Relaxed structures: amorphous In36Zn28Ga20Sn16 oxide

A learned potential made each cell by melting and quenching, and DFT then relaxed it at 0 K.

A cell of the glass, with its volume free (Ga9In15O60Sn6Zn12), relaxed in r2SCAN+rVV10:
102
Lattice="10.7781 0 0 0 10.7781 0 0 0 10.7781" pbc="T T T"
O 2.088 2.13 0.12
O 5.094 2.269 0.199
Sn 7.12 4.693 0.19
In 3.428 5.95 0.484
O 8.149 3.074 0.732
In 5.782 9.569 0.679
O 8.834 9.038 0.795
O 0.211 4.579 1.112
O 0.616 9.939 1.08
O 3.918 10.322 1.208
O 7.08 0.344 1.301
O 7.827 6.279 1.284
O 10.483 1.924 1.481
Sn 1.468 3.074 1.738
O 3.334 4.093 1.725
O 2.116 7.184 1.663
Ga 4.927 3.034 1.849
Ga 0.691 8.33 2.023
O 6.162 4.412 2.061
O 4.509 6.557 2.309
Ga 0.252 0.381 2.405
Zn 8.655 2.272 2.528
O 6.482 8.42 2.582
In 8.086 9.802 2.645
Sn 6.536 6.354 2.844
O 10.069 7.486 2.822
In 10.388 5.401 2.975
O 1.673 1.37 3.139
Ga 3.297 7.874 3.076
In 3.413 0.142 3.204
O 4.533 1.948 3.31
O 9.537 0.281 3.479
O 1.465 4.046 3.524
O 1.689 9.13 3.478
O 9.775 3.479 3.688
In 3.301 5.016 3.696
O 7.384 2.659 3.982
O 8.243 5.676 3.984
O 4.197 9.212 4.026
O 6.446 10.749 4.062
Ga 5.983 1.66 4.505
O 2.971 6.808 4.588
O 5.921 6.881 4.745
Sn 6.023 8.95 4.844
O 8.096 8.97 4.795
In 0.555 2.563 4.869
Ga 8.316 3.966 4.91
O 4.715 4.286 4.939
O 0.228 6.141 4.933
In 9.232 7.3 5.034
In 1.511 7.963 5.443
Zn 9.217 10.555 5.55
O 0.179 0.796 5.977
O 3.116 0.991 6.064
Ga 5.562 5.592 6.149
O 10.433 8.785 6.16
O 5.528 1.911 6.316
O 9.664 3.485 6.272
O 1.67 3.642 6.313
O 7.129 4.408 6.349
In 3.676 3.1 6.423
O 8.247 1.002 6.82
In 0.201 5.04 6.787
O 2.534 9.115 6.832
O 5.805 9.467 6.758
O 9.342 6.442 7.075
Sn 1.697 0.114 7.233
Zn 7.12 2.57 7.21
O 6.309 6.81 7.429
In 4.744 0.302 7.501
O 4.302 4.962 7.455
O 1.248 6.719 7.545
In 9.854 1.921 7.741
Zn 7.781 5.573 7.819
Sn 10.371 7.93 8.072
Zn 2.882 5.95 8.236
Zn 6.95 9.227 8.324
O 0.961 1.5 8.451
O 3.535 2.567 8.502
O 8.758 8.894 8.811
O 0.694 9.531 8.761
Zn 2.631 8.812 8.914
O 3.208 10.661 8.869
O 10.723 3.778 9.05
O 6.857 3.23 9.052
Zn 5.439 6.91 9.095
Ga 1.832 3.003 9.232
Zn 4.903 3.663 9.211
O 6.014 10.775 9.262
O 3.563 7.325 9.572
O 9.162 1.188 9.683
O 8.18 5.749 9.653
O 2.228 4.869 9.796
O 10.368 7.218 10.028
Zn 0.302 5.477 10.144
O 6.531 8.124 10.174
In 10.002 10.132 10.223
In 7.078 1.483 10.317
O 5.271 5.269 10.301
Zn 3.601 0.896 10.528
Zn 9.882 2.858 10.613
Ga 8.394 7.487 10.585

A cell of the glass, with its volume free (Ga8In16O62Sn7Zn12), relaxed in r2SCAN+rVV10:
105
Lattice="10.9444 0 0 0 10.9444 0 0 0 10.9444" pbc="T T T"
O 10.616 10.053 0.05
O 6.93 4.401 0.412
O 2.734 2.443 0.499
In 0.058 5.639 0.637
O 3.967 7.844 0.602
Sn 5.905 8.288 0.568
O 7.967 10.342 0.579
O 10.75 1.927 0.802
Ga 9.439 0.567 0.904
O 2.71 10.68 0.914
O 1.43 7.409 0.951
Zn 8.477 3.598 1.465
Ga 5.997 5.305 1.741
In 6.329 0.755 1.845
In 1.491 1.2 1.762
O 5.545 9.814 1.795
Zn 3.085 3.685 1.896
O 1.521 4.96 1.967
O 6.627 7.036 2.005
O 9.445 7.825 1.95
O 8.261 1.677 2.126
O 4.237 5.181 2.09
O 9.76 4.904 2.199
In 2.799 6.685 2.428
Zn 3.718 9.848 2.374
O 10.491 0.097 2.587
Ga 9.966 9.257 2.912
O 5.034 1.882 3.041
O 7.099 4.516 3.067
In 8.488 6.249 3.121
O 1.836 2.645 3.204
O 2.521 0.044 3.529
O 3.443 8.33 3.513
O 8.399 9.986 3.619
In 0.44 4.205 3.677
Sn 9.123 1.114 4.008
O 0.355 8.72 4.088
O 9.756 2.985 4.336
In 6.109 3.149 4.339
O 1.951 6.081 4.345
In 3.297 1.891 4.521
Ga 7.304 8.955 4.633
O 5.628 9.784 4.599
O 4.067 3.879 4.712
O 10.106 5.784 4.761
O 7.481 7.15 4.765
O 7.366 1.37 4.944
Sn 1.241 10.406 4.932
O 10.344 0.188 5.333
Sn 0.577 7.144 5.414
Sn 4.121 8.578 5.359
O 4.632 6.673 5.592
O 1.329 3.676 5.781
O 4.954 1.672 5.92
O 7.003 4.373 5.858
Sn 2.895 5.015 5.878
Ga 6.403 6.119 5.906
O 2.112 0.915 6.007
O 2.191 8.923 6.017
In 9.173 4.268 6.072
Sn 6.234 0.14 6.216
O 7.654 9.596 6.387
In 0.568 1.949 6.949
O 1.613 6.225 6.924
O 10.493 8.014 6.851
Zn 9.572 9.72 6.891
O 4.809 9.692 6.965
O 9.514 2.501 7.104
O 4.246 4.704 7.352
In 5.243 2.858 7.591
O 6.608 6.64 7.701
O 0.215 10.761 7.696
O 9.349 5.371 7.839
Zn 1.622 9.458 7.894
O 6.63 1.004 8
Zn 8.106 2.304 8.326
In 0.09 6.484 8.425
Zn 7.225 8.362 8.393
Ga 5.041 5.965 8.477
O 3.976 7.481 8.557
O 6.826 3.736 8.745
Ga 4.334 9.279 8.71
O 0.898 2.446 8.948
O 8.751 9.401 8.869
O 4.008 2.498 9.162
O 1.358 8.04 9.2
Zn 10.104 10.8 9.228
O 2.932 10.3 9.256
In 8.1 5.343 9.597
Zn 2.405 3.455 9.724
O 5.879 9.445 9.698
O 1.399 5.178 9.849
Zn 6.976 0.187 9.851
O 9.016 1.357 9.864
Ga 10.446 2.654 10.063
O 4.581 5.258 10.109
In 2.871 6.618 10.192
O 9.854 6.721 10.19
O 7.253 7.326 10.286
Zn 3.73 0.96 10.428
Zn 5.533 3.353 10.374
O 9.533 4.11 10.613
In 9.045 8.509 10.845
O 5.734 1.383 10.897
In 1.629 9.255 10.877

A cell of the glass, with its volume free (Ga8In14O58Sn7Zn11), relaxed in r2SCAN+rVV10:
98
Lattice="10.8373 0 0 0 10.8373 0 0 0 10.8373" pbc="T T T"
O 9.82 7.143 0.18
O 10.361 2.625 0.299
O 8.075 9.39 0.338
In 4.309 0.493 0.597
In 3.646 3.607 0.616
Sn 8.524 3.31 0.917
Zn 10.768 0.886 0.951
Sn 0.19 5.748 1.009
O 5.829 7.199 0.957
O 6.684 4.22 1.054
O 1.972 4.82 1.135
Ga 9.665 8.789 1.141
Ga 7.663 0.177 1.175
O 0.717 8.839 1.411
O 3.479 2.01 1.852
O 9.469 4.833 1.891
Ga 6.018 5.648 1.948
O 3.29 7.306 1.874
O 5.987 10.71 1.908
O 9.318 0.018 2.03
O 3.484 9.952 1.979
In 4.999 8.541 2.28
O 4.474 4.719 2.449
O 1.151 0.704 2.461
O 7.981 2.274 2.625
Ga 1.754 9.764 2.579
Sn 2.721 5.641 2.862
O 0.791 6.334 2.875
O 9.255 8.3 2.949
Sn 2.34 1.914 3.526
Zn 8.807 5.439 3.584
O 6.858 6.033 3.569
Zn 9.111 10.153 3.718
Zn 5.445 0.029 3.79
O 2.11 3.878 3.888
O 5.65 8.909 4.164
In 10.824 7.681 4.251
O 1.404 9.244 4.322
O 3.829 0.891 4.503
Sn 7.971 2.604 4.547
O 3.635 6.039 4.686
O 9.33 4.035 4.849
Zn 5.497 5.158 4.771
In 7.295 7.833 4.895
O 6.589 0.972 5.065
O 9.093 6.71 5.106
O 1.288 1.424 5.21
O 8.452 9.576 5.341
O 6.36 3.557 5.418
O 0.859 6.423 5.717
In 2.081 4.681 5.85
O 9.018 1.5 5.901
In 2.123 10.471 5.938
In 4.893 1.91 6.12
O 5.82 6.775 6.117
Ga 3.998 7.185 6.116
Zn 10.771 2.291 6.273
Ga 9.999 5.53 6.372
Sn 7.686 0.1 6.636
O 3.622 3.454 6.564
O 3.226 8.724 6.685
O 0.41 4.05 7.018
O 3.602 0.619 7.288
Zn 7.261 3.748 7.279
O 6.329 9.616 7.315
O 3.031 6.067 7.38
O 0.813 9.647 7.428
O 8.663 4.951 7.509
O 6.654 1.814 7.691
In 1.401 7.569 7.73
O 10.272 6.955 7.806
Zn 6.097 6.631 8.025
O 0.453 1.487 8.153
O 5.848 4.674 8.219
In 4.378 9.762 8.302
O 8.704 10.462 8.304
In 3.78 4.351 8.43
Ga 10.523 10.643 8.525
Zn 2.48 1.305 8.767
O 7.579 7.089 9.131
O 5.028 7.95 9.089
Sn 9.246 6.038 9.241
In 0.299 3.274 9.253
In 7.236 9.103 9.316
Ga 6.381 1.521 9.513
O 2.415 3.112 9.501
O 2.089 7.703 9.709
O 5.785 10.614 9.845
O 0.184 5.204 9.877
O 2.992 10.596 9.894
O 8.388 4.318 9.972
Zn 6.417 4.72 10.058
O 4.878 2.293 10.237
O 4.362 5.17 10.29
O 10.777 10.408 10.317
Zn 1.543 9.341 10.507
In 3.853 7.129 10.634
O 7.712 1.613 10.81

A cell of the glass, with its volume free (Ga9In15O60Sn6Zn12), relaxed in r2SCAN+rVV10:
102
Lattice="10.865 0 0 0 10.865 0 0 0 10.865" pbc="T T T"
Zn 4.621 2.808 0.009
Zn 3.496 8.073 0.036
O 7.593 8.879 0.126
O 8.377 6.102 0.217
In 6.186 6.329 0.526
Ga 2.65 5.446 0.64
O 9.364 3.23 0.689
O 6.505 4.176 0.892
O 3.121 3.755 1.101
O 2.006 8.789 1.1
O 4.137 6.627 1.222
In 8.141 1.664 1.382
O 9.785 8.048 1.41
O 9.413 0.067 1.472
O 6.761 0.038 1.593
O 2.547 0.581 1.581
In 10.814 4.297 1.716
Zn 0.378 0.491 1.766
Ga 8.218 9.577 1.785
O 4.841 2.067 1.94
O 1.505 5.709 2.145
Ga 2.928 2.293 2.269
O 6.618 7.095 2.346
In 0.722 7.671 2.438
O 4.63 9.285 2.404
O 0.633 2.415 2.604
Zn 8.512 6.923 2.678
Sn 2.702 9.745 2.821
In 5.911 3.738 2.964
Ga 4.828 7.395 3.04
O 9.67 5.428 3.055
In 5.327 0.3 3.175
O 7.898 2.604 3.206
O 0.639 9.904 3.167
O 8.429 8.868 3.472
Zn 2.704 4.994 3.646
O 4.602 5.409 3.661
O 2.778 7.871 3.707
O 2.902 3.051 3.951
Zn 8.675 4.182 4.122
O 3.18 0.22 4.269
Ga 0.121 2.042 4.354
O 5.645 2.132 4.423
O 10.638 7.608 4.357
O 9.63 0.749 4.538
O 6.959 4.723 4.601
Sn 10.037 9.571 4.653
O 6.548 10.544 4.695
O 5.514 7.595 4.815
In 7.604 1.393 5.017
Zn 7.043 8.734 4.987
O 10.257 3.64 5.143
Ga 4.089 2.54 5.266
O 1.969 5.601 5.259
In 0.004 5.94 5.497
Sn 5.517 5.688 5.628
In 2.82 7.485 5.823
O 1.132 1.721 5.877
O 0.682 9.743 6.007
O 8.689 9.139 6.11
Sn 2.324 0.072 6.228
O 4.647 3.94 6.362
O 3.538 9.344 6.467
O 3.725 1.45 6.745
O 6.96 6.333 6.906
O 4.267 6.575 7.014
O 7.765 1.37 7.085
In 0.099 3.139 7.085
O 1.192 7.234 7.237
O 10.289 5.216 7.426
Zn 8.124 10.331 7.5
Zn 8.437 5.529 7.839
O 1.754 4.123 8.017
In 0.372 9.033 7.998
In 3.573 3.05 8.086
Zn 4.428 9.533 8.074
Ga 6.755 7.661 8.207
O 6.415 9.504 8.239
O 1.867 10.486 8.299
O 8.547 7.386 8.572
In 6.846 2.366 8.656
Zn 4.437 5.773 8.731
O 10.38 2.259 8.766
Sn 1.028 5.88 8.794
O 9.583 9.96 8.918
O 7.913 4.078 8.971
O 5.008 3.992 9.257
O 5.378 1.319 9.649
O 5.64 7.073 9.564
Ga 9.816 0.769 9.713
O 0.221 7.557 9.662
O 2.81 2.149 9.811
O 2.791 6.322 9.815
Zn 0.988 2.821 9.992
O 4.16 9.67 10.017
O 8.013 1.152 10.111
In 2.485 0.152 10.256
Sn 9.227 7.831 10.363
In 6.255 10.432 10.371
O 0.767 4.719 10.576
O 0.514 0.875 10.715
Ga 8.145 4.321 10.757

A cell of the glass, with its volume free (Ga8In16O62Sn7Zn12), relaxed in r2SCAN+rVV10:
105
Lattice="11.022 0 0 0 11.022 0 0 0 11.022" pbc="T T T"
O 2.605 4.759 0.031
O 6.111 1.121 0.245
O 3.415 2.315 0.333
In 9.414 4.436 0.263
Sn 8.055 1.146 0.614
O 1.26 9.782 0.599
In 5.358 10.056 0.742
O 2.989 7.818 0.863
O 0.125 7.058 1.041
In 10.988 0.159 1.246
Sn 1.726 3.134 1.194
Zn 9.382 7.971 1.153
O 5.658 6.007 1.308
In 3.589 5.955 1.55
Zn 4.733 1.76 1.616
O 0.005 4.027 1.645
Ga 1.368 8.285 1.683
O 9.59 1.558 1.803
O 8.115 4.478 1.794
Zn 6.19 4.348 2.159
O 1.371 1.454 2.337
O 4.378 0.031 2.4
O 5.825 8.855 2.354
O 10.023 9.439 2.42
O 2.918 4.114 2.595
Zn 6.637 7.21 2.642
O 7.376 0.435 2.68
O 8.58 7.054 2.766
O 5.674 2.733 3.01
Zn 10.052 3.031 3.014
Ga 8.456 5.208 3.549
O 1.326 8.115 3.541
O 3.794 6.407 3.605
O 6.598 5.568 3.803
Ga 7.149 1.885 3.892
In 10.318 7.561 3.851
Sn 5.344 10.113 3.883
In 8.785 10.381 3.899
O 8.362 3.295 4.166
O 10.105 5.569 4.344
In 1.357 1.475 4.403
Ga 3.13 4.642 4.378
O 10.481 0.393 4.596
O 10.974 3.005 4.739
Zn 4.607 2.408 4.808
O 7.027 9.411 4.85
Sn 2.822 7.578 4.917
O 3.78 9.369 4.899
O 5.549 0.808 5.015
O 2.764 2.817 5.169
O 4.714 4.252 5.332
O 7.961 0.986 5.404
O 1.981 5.729 5.413
O 9.676 8.846 5.416
Zn 0.321 9.971 5.582
Sn 5.916 5.758 5.701
O 7.738 6.722 5.821
In 0.215 4.735 5.931
O 1.703 0.269 6.034
In 9.581 2.081 6.04
O 4.426 6.99 6.255
O 1.502 8.488 6.266
Ga 7.993 8.57 6.33
Ga 6.7 0.362 6.709
In 3.159 10.215 6.901
O 10.338 6.206 7.144
Zn 2.774 3.052 7.218
O 0.89 3.351 7.323
O 9.038 3.758 7.401
O 6.562 4.978 7.442
O 5.157 10.508 7.423
O 7.894 10.098 7.475
Sn 8.447 5.771 7.617
O 9.977 1.238 7.906
In 0.37 7.747 7.855
O 6.506 1.666 8.027
O 7.92 7.696 8.118
In 3.609 6.535 8.21
O 3.467 8.653 8.212
O 3.451 4.549 8.298
Zn 5.424 8.872 8.534
Zn 10.98 10.879 8.547
O 3.594 2.017 8.789
O 1.806 10.695 8.847
In 10.673 2.908 8.92
In 7.16 3.369 8.873
O 10.288 9.125 8.867
Zn 5.315 0.673 9.216
O 1.712 7.121 9.279
Sn 8.315 9.268 9.433
O 5.118 7.194 9.481
O 8.167 5.224 9.609
Ga 3.911 3.672 9.889
O 10.849 4.702 9.88
O 6.418 9.874 9.913
Ga 2.553 1.018 10.007
In 2.531 9.002 10.076
O 8.629 2.624 10.344
O 5.679 4.07 10.266
O 3.868 10.669 10.421
In 6.567 6.216 10.455
O 0.907 1.83 10.596
Zn 1.016 5.958 10.669
O 9.1 10.677 10.795
O 8.023 7.839 10.886
